Relaxed point defects in NiPdSi2 (P21/m)

Each is one defect in a periodic cell, named by the atoms that it adds and removes. Nearby atoms may have rearranged, and its site needn't be the most stable one. Unless it was free, the lattice is the bulk crystal's, which may come from another functional.

Bi in place of one Si atom (BiNi16Pd16Si31), relaxed in PBEsol:
64
Lattice="-5.2932 6.8071 -5.8179 -5.2932 -6.8071 -5.8179 -5.3875 -6.8071 5.8202" pbc="T T T"
Si -9.049 -0.847 -9.176
Si -12.241 -2.514 -8.258
Ni -10.677 -4.211 -7.71
Ni -10.686 -0.823 -7.618
Pd -13.321 -4.256 -6.977
Pd -7.985 -4.263 -6.966
Pd -8.047 -0.977 -6.875
Pd -8.047 2.679 -6.875
Si -9.753 -5.956 -6.481
Si -15.145 -5.956 -6.319
Si -9.805 -2.563 -6.301
Si -9.762 0.851 -6.28
Si -11.468 -4.242 -5.436
Si -6.174 -4.275 -5.321
Si -6.156 -0.91 -5.286
Si -6.156 2.612 -5.286
Pd -13.364 -5.956 -4.773
Pd -7.919 -5.956 -4.694
Pd -7.965 -2.614 -4.663
Pd -7.933 0.851 -4.698
Ni -10.471 -5.956 -4.362
Ni -5.286 -5.956 -3.978
Ni -10.602 -2.544 -4.02
Ni -5.265 0.851 -4.023
Ni -5.271 -2.598 -3.946
Ni -5.271 4.299 -3.946
Si -9.144 -7.624 -3.354
Si -9.144 -4.288 -3.354
Si -3.756 -4.259 -3.358
Si -9.066 -0.862 -3.391
Si -3.719 -0.876 -3.401
Si -3.719 2.578 -3.401
Si -6.897 0.851 -2.465
Si -12.244 -9.387 -2.444
Bi -12.046 -5.956 -2.428
Si -6.943 -5.956 -2.449
Si -6.948 -2.591 -2.44
Si -12.244 -2.526 -2.444
Ni -5.384 -0.894 -1.892
Ni -10.703 -11.063 -1.805
Ni -5.393 -4.283 -1.801
Ni -10.703 -0.849 -1.805
Ni -10.631 -7.923 -1.645
Ni -10.631 -3.99 -1.645
Pd -8.028 -0.849 -1.159
Pd -8.028 -7.632 -1.109
Pd -8.028 -4.28 -1.109
Pd -2.692 -0.842 -1.148
Si -9.82 -5.956 -0.458
Si -4.512 -2.543 -0.483
Si -9.797 -9.482 -0.343
Si -9.797 -2.431 -0.343
Si -6.175 -0.863 0.382
Si -6.198 -7.646 0.481
Si -6.198 -4.267 0.481
Si -0.881 -0.831 0.497
Pd -7.948 -9.409 1.143
Pd -7.993 -5.956 1.149
Pd -7.948 -2.503 1.143
Pd -2.672 -2.491 1.155
Ni -5.297 -5.956 1.815
Ni -5.309 -2.561 1.798
Si -3.773 -4.243 2.427
Si -6.94 -5.956 3.37
